Relaxed point defects in PrMg3 (Fm-3m)

Each is one defect in a periodic cell, named by the atoms that it adds and removes. Nearby atoms may have rearranged, and its site needn't be the most stable one. Unless it was free, the lattice is the bulk crystal's, which may come from another functional.

One interstitial H atom (HMg6Pr2), relaxed in r2SCAN with the lattice free:
9
Lattice="-3.7458 0 3.746 3.6433 0.0001 3.6431 -0.0001 7.4977 -0.0001" pbc="T T T"
Pr -0.023 3.706 3.533
Mg -0.029 7.455 3.539
Mg 1.8 1.815 5.354
Mg -1.896 1.954 5.407
Mg -1.896 5.459 5.407
Mg 1.8 5.598 5.354
H -1.87 7.455 5.38
Mg -0.073 3.706 7.226
Pr -0.072 7.455 7.226
